Relaxed surfaces of In2TeO6 (P321)

Miller indices refer to the conventional cell with roughly a = 8.9 Å, c = 4.8 Å. A slab's termination, or an adsorbate's site, needn't be the most stable one. Unless it was free, the lattice is the bulk crystal's, which may come from another functional.

A (10-11) slab (18 In, 54 O and 9 Te atoms), relaxed in r2SCAN+rVV10 with the first 33 atoms held:
81
Lattice="8.9034 0 0 4.4517 9.0946 0 0 0 26.6822" pbc="T T F"
O 5.874 5.953 11.148
In 6.292 3.836 11.241
O 3.112 5.832 11.224
O 5.874 1.719 11.335
O 3.112 1.84 11.259
O 8.751 5.897 11.542
In 7.256 7.534 11.772
In 1.306 1.919 12.44
O 5.708 8.81 12.494
Te 4.452 1.678 12.638
O 8.821 8.847 12.565
O 4.674 3.592 12.719
O 10.354 3.99 12.735
O 11.876 8.483 12.698
O 7.605 3.766 12.875
In 3.295 5.115 13.286
Te 8.903 5.115 13.286
O 7.605 6.464 13.696
O 10.354 6.24 13.837
O 2.973 1.747 13.873
O 4.674 6.638 13.852
Te 4.452 8.552 13.934
O 8.821 1.383 14.006
O 5.708 1.42 14.078
In 10.209 8.311 14.131
In 7.256 2.695 14.799
O 8.751 4.333 15.029
O 5.874 8.511 15.237
O 3.112 4.398 15.348
In 6.292 6.394 15.33
O 12.016 8.39 15.313
O 5.874 4.277 15.423
O 8.751 8.454 15.631
O 7.492 8.385 7.263
O 8.537 3.565 7.359
In 7.375 5.148 8.039
O 1.563 1.582 8.336
O 5.719 6.339 8.322
In 5.671 8.617 8.428
O 4.633 1.183 8.539
O 8.911 6.509 8.452
O 7.858 1.042 8.604
O 3.005 5.935 8.628
Te 8.742 8.452 8.671
Te 8.898 2.572 8.977
In 3.263 2.609 9.322
O 10.343 3.744 9.569
O 4.757 4.075 9.636
O 7.64 3.888 9.69
Te 4.423 5.998 9.823
O 10.206 8.134 9.842
O 4.409 7.933 9.928
O 7.325 8.429 9.891
In 10.256 5.826 10.019
In 7.353 0.252 10.7
O 8.901 1.788 10.782
In 2.815 0.976 15.927
O 7.517 1.915 16.733
O 1.276 2.19 16.729
O 4.367 2.296 16.673
In 10.207 4.393 16.662
O 10.351 6.523 16.721
Te 4.424 4.258 16.768
O 4.736 6.181 16.827
O 7.638 6.304 16.879
In 12.124 7.572 17.242
Te 8.927 7.631 17.422
O 7.637 9.004 17.845
O 3.002 4.423 17.949
O 10.389 8.769 17.928
O 4.517 8.999 17.936
In 5.854 1.769 18.058
Te 8.889 1.892 18.176
O 5.726 3.944 18.175
O 8.833 3.856 18.248
In 7.265 5.327 18.791
O 8.847 6.789 19.079
In 6.124 8.568 19.273
O 7.439 1.795 19.382
O 1.315 1.522 19.479
O 6.017 6.657 19.749

A (10-11) slab (18 In, 54 O and 9 Te atoms), relaxed in r2SCAN+rVV10 with the first 32 atoms held:
81
Lattice="8.9034 0 0 4.4517 9.0946 0 0 0 26.3989" pbc="T T F"
O 8.751 4.333 11.051
O 12.016 8.39 11.335
O 5.874 8.511 11.259
O 5.874 4.277 11.445
O 3.112 4.398 11.37
In 6.292 6.394 11.352
O 8.751 8.454 11.653
In 2.804 0.997 11.883
O 1.257 2.273 12.605
In 10.209 4.476 12.551
O 4.369 2.309 12.676
Te 4.452 4.236 12.749
O 7.424 1.946 12.809
O 4.674 6.149 12.83
O 10.354 6.548 12.846
O 7.605 6.323 12.986
Te 8.903 7.672 13.397
In 12.199 7.672 13.397
O 7.605 9.021 13.807
O 10.354 8.797 13.948
O 0.222 0.101 13.963
Te 8.903 2.015 14.044
O 2.973 4.304 13.984
O 8.821 3.941 14.117
In 5.757 1.774 14.242
O 5.708 3.977 14.188
In 7.256 5.253 14.91
O 8.751 6.891 15.14
O 1.422 1.974 15.348
O 7.564 1.853 15.423
In 6.292 8.951 15.441
O 12.016 6.955 15.459
O 5.747 1.987 7.21
O 4.204 5.927 7.245
O 5.677 5.955 7.239
O 2.991 1.821 7.319
In 6.107 3.986 7.477
O 8.468 5.842 7.532
In 7.181 7.465 8.031
O 5.68 8.83 8.468
O 8.819 8.832 8.47
Te 4.416 1.691 8.553
In 1.379 1.92 8.607
O 10.336 4.006 8.61
O 11.899 8.376 8.754
O 4.566 3.608 8.879
O 7.617 3.692 8.888
In 3.309 5.272 9.14
Te 8.899 5.1 9.24
O 10.361 6.228 9.764
O 3.016 1.684 9.942
O 7.684 6.474 9.851
O 4.756 6.628 9.915
Te 4.414 8.526 9.933
O 5.712 1.411 9.993
O 8.824 1.389 10.018
In 10.218 8.329 10.057
In 7.229 2.678 10.789
O 5.958 6.843 15.729
In 2.873 3.447 15.935
O 4.529 2.001 15.977
O 4.371 4.886 16.569
In 10.225 6.963 16.685
O 10.229 4.653 16.796
Te 4.394 6.777 16.887
O 7.409 4.348 16.993
O 7.609 9.059 16.991
O 4.779 8.664 17.105
O 10.339 9.07 17.154
In 7.722 1.055 17.355
Te 4.468 1.159 17.776
In 5.539 4.072 18.01
O 9.096 2.356 18.08
O 3.55 2.797 18.139
O 8.821 6.398 18.136
O 11.879 6.812 18.073
Te 8.977 4.259 18.159
O 5.673 6.306 18.413
O 6.074 2.121 18.459
In 7.297 7.665 18.517
O 3.997 0.174 19.338

A (11-21) slab (24 In, 72 O and 12 Te atoms), relaxed in r2SCAN+rVV10 with the first 42 atoms held:
108
Lattice="10.1257 0 0 -1.6173 9.9957 0 0 0 27.1667" pbc="T T F"
Te 7.379 0.738 11.236
O 2.669 2.116 11.362
O -0.808 5.465 11.371
O 5.173 8.923 11.547
In 7.492 4.398 11.634
In 3.145 8.098 11.634
O 1.279 6.973 11.857
In 0.848 0.997 11.995
O 5.363 3.852 12.011
O 9 0.206 12.135
In 4.594 1.908 12.169
In 1.15 4.839 12.169
O 6.377 6.063 12.613
In 6.891 8.095 12.562
O 2.398 9.827 12.632
O 0.285 2.959 12.789
Te 4.594 5.397 12.845
O 6.594 1.332 12.895
O -1.15 7.7 12.962
O 2.946 4.481 13.19
O 3.959 7.1 13.454
O 7.982 3.907 13.712
O 1.61 0.363 13.882
O 3.87 1.921 14.204
O 0.262 5.194 14.156
O 6.25 8.771 14.441
Te 3.427 0.061 14.454
Te -0.45 3.437 14.508
O 4.966 4.814 14.633
O 1.489 8.164 14.642
O 9.087 1.626 14.818
In 7.06 0.801 14.906
In -0.337 7.097 14.906
O 3.576 9.671 15.128
In 3.145 3.695 15.267
O 7.66 6.55 15.283
O 1.171 2.904 15.406
In 6.891 4.606 15.44
In 3.447 7.538 15.44
In 0.679 0.798 15.833
O 6.312 2.53 15.903
O 8.674 8.761 15.884
O 1.632 8.504 7.221
O 5.608 4.783 7.32
O 4.041 9.844 7.497
O 7.816 6.455 7.68
O 1.632 3.454 7.916
O 7.131 2.661 7.951
Te 7.318 4.679 8.033
O 8.456 9.753 8.026
Te 3.263 8.236 8.102
O 9.156 4.144 8.236
O 2.826 6.314 8.171
In 5.258 1.652 8.492
O 5.037 7.544 8.526
In 0.867 5.348 8.556
O 3.035 1.139 8.667
In 9.045 1.836 8.735
In 7.118 8.274 8.691
In 0.274 9.319 8.673
In 4.535 5.422 9.157
O 4.126 3.34 9.278
O 0.053 7.131 9.314
O 7.93 0.188 9.479
Te 2.308 2.701 9.521
O 2.592 8.738 9.738
O 6.655 4.954 9.758
O 0.63 1.834 9.916
O 1.798 4.436 10.244
O 5.658 1.19 10.478
O 7.807 7.634 10.601
O 8.078 2.472 10.759
O -0.103 9.232 10.839
O 4.024 6.105 11.105
Te -0.487 7.376 11.185
O 2.638 5.662 16.115
Te 6.902 8.101 16.119
O 2.737 0.389 16.223
O 8.886 4.013 16.163
O 5.265 7.154 16.392
O 6.248 9.794 16.731
O 0.198 6.613 16.911
O 3.892 2.927 17.074
O 2.615 7.926 17.431
O 6.123 4.605 17.48
O 0.03 1.555 17.644
Te 5.719 2.708 17.789
Te 1.848 6.166 17.834
O 7.294 7.539 17.894
O 5.357 0.775 18.058
O 1.25 4.329 18.113
In 1.871 9.766 18.113
In 9.25 3.61 18.343
O 7.457 2.231 18.469
In 5.394 6.444 18.464
O 3.454 5.559 18.744
In -0.935 7.097 18.703
O -0.234 9.212 18.701
In 5.7 9.974 18.785
In 2.953 3.429 18.95
O 8.452 5.269 19.189
Te 0.565 0.879 19.296
O 2.477 1.365 19.283
O 1.063 6.842 19.386
O 4.985 8.195 19.423
O 4.953 3.128 19.466
O 7.577 9.93 19.858
O 0.187 2.536 20.047

A (11-20) slab (18 In, 54 O and 9 Te atoms), relaxed in r2SCAN+rVV10 with the first 27 atoms held:
81
Lattice="4.8228 0 0 0 15.4211 0 0 0 26.7314" pbc="T T F"
In 0 4.857 11.622
In 0 10.564 11.622
O 3.535 3.167 11.79
O 1.288 12.254 11.79
O 1.368 1.702 11.93
O 3.455 13.72 11.93
O 1.064 6.785 11.971
O 3.759 8.636 11.971
In 0 0 12.113
O 3.759 6.123 13.117
O 1.064 9.298 13.117
O 1.368 4.165 13.187
O 3.455 11.257 13.187
Te 2.451 2.57 13.269
Te 0 7.711 13.269
Te 2.372 12.851 13.269
O 3.535 0.991 13.492
O 1.288 14.43 13.492
O 3.535 3.553 14.526
O 1.288 11.868 14.526
In 2.411 5.449 14.575
In 2.411 9.972 14.575
O 1.368 1.844 14.691
O 1.064 7.049 14.72
O 3.759 8.372 14.72
O 3.455 13.577 14.691
In 2.411 0 15.11
O 1.423 4.546 7.256
O 3.399 10.875 7.256
O 4.01 1.174 7.419
O 0.813 14.247 7.419
O 3.558 6.134 7.482
O 1.265 9.288 7.482
In 0.288 2.93 7.711
In 4.535 12.491 7.711
In 0 7.711 7.916
Te 0 0 8.682
O 1.373 1.387 8.658
Te 2.456 5.203 8.726
Te 2.367 10.218 8.726
O 3.45 14.034 8.658
O 3.49 3.602 8.788
O 1.332 11.819 8.788
O 1.331 6.702 9.101
O 3.492 8.719 9.101
O 1.276 4.139 9.962
O 3.546 11.282 9.962
O 3.914 0.8 10.221
In 2.461 2.268 10.162
In 2.362 13.153 10.162
O 0.909 14.621 10.221
O 3.467 5.876 10.256
O 1.355 9.545 10.256
In 2.411 7.711 10.704
In 0.041 2.852 16.026
In 4.782 12.569 16.026
O 1.373 4.485 16.253
O 3.449 10.936 16.253
O 3.399 6.077 16.411
O 1.423 9.344 16.411
O 3.739 0.939 16.463
In 0 7.711 16.548
O 1.084 14.482 16.463
O 1.056 1.568 17.542
O 3.767 13.853 17.542
O 3.67 3.64 17.59
O 1.153 11.781 17.59
Te 0 0 17.789
Te 2.404 5.104 17.777
Te 2.419 10.317 17.777
O 1.166 6.607 17.948
O 3.657 8.814 17.948
In 2.6 2.231 18.723
In 2.223 13.19 18.723
O 1.542 3.966 19.037
O 3.28 11.455 19.037
O 3.753 0.68 19.213
O 3.378 5.961 19.221
O 1.445 9.46 19.221
O 1.07 14.742 19.213
In 2.411 7.711 19.261

A (01-11) slab (18 In, 54 O and 9 Te atoms), relaxed in r2SCAN+rVV10 with the first 32 atoms held:
81
Lattice="8.9034 0 0 -4.4517 9.0946 0 0 0 26.5024" pbc="T T F"
O 7.452 2.561 10.894
O 1.298 2.337 11.034
O -2.973 7.117 10.959
In 1.648 0.138 11.155
O 4.229 2.401 11.259
In 2.611 3.836 11.686
O 4.229 5.272 12.113
In 1.648 7.534 12.217
O 1.298 5.336 12.337
O 5.931 0.555 12.413
O -1.451 5.112 12.478
O 3.195 0.229 12.617
O 0.082 0.276 12.681
In 7.598 1.919 12.885
Te 4.452 1.636 13.015
O 3.03 2.826 13.549
O 5.791 2.947 13.473
O 0.153 3.205 13.67
Te 0 5.115 13.73
In 5.608 5.115 13.73
O 0.153 7.025 13.79
O 3.03 7.404 13.912
O -3.112 7.283 13.988
Te 4.452 8.594 14.445
In -1.306 8.311 14.575
O 4.534 0.859 14.779
O 7.647 0.907 14.843
O 1.479 0.58 15.047
O -1.451 5.118 14.983
O 1.298 4.894 15.123
In 1.648 2.695 15.244
O 4.229 4.958 15.348
O -0.505 9.017 7.175
In 2.994 1.611 7.956
O 4.318 3.062 8.077
O 1.543 7.128 8.054
O 1.349 2.937 8.181
O 7.51 2.539 8.333
In 1.562 5.112 8.463
O -1.068 6.598 8.486
O 4.391 6.818 8.618
Te -0.064 8.135 8.79
In 3.116 8.436 8.921
O 5.784 0.36 9.219
O 0.237 0.634 9.459
In 5.676 2.628 9.517
O 3.053 0.23 9.581
Te -0.032 2.544 9.588
O 0.16 4.44 9.843
O 5.807 4.761 9.944
O 3.006 4.874 9.899
Te 4.471 6.055 10.339
In -1.308 5.815 10.455
O 0.227 7.359 10.601
O 3.219 7.474 10.85
In 2.547 6.441 15.733
O 4.23 7.841 16.231
In 6.076 0.94 16.338
O 5.879 3.069 16.593
O -1.35 7.83 16.59
O 3.127 2.764 16.702
O 0.13 2.867 16.738
O 1.332 7.923 16.651
In -1.426 4.463 16.963
Te 4.389 4.194 17.124
O 2.98 5.444 17.591
O 5.717 5.522 17.605
O 0.048 5.762 17.561
In -3.155 7.68 17.654
Te -0.025 7.658 18.035
O 7.487 0.839 18.054
O 4.638 0.48 18.177
O 1.253 0.691 18.407
Te -0.106 2.072 18.41
In 3.123 1.79 18.614
O 4.293 3.502 18.887
O -1.107 3.522 18.986
In 1.444 5.081 18.956
O -1.591 7.617 19.103
O 1.448 3.029 19.323
O 1.168 7.091 19.427
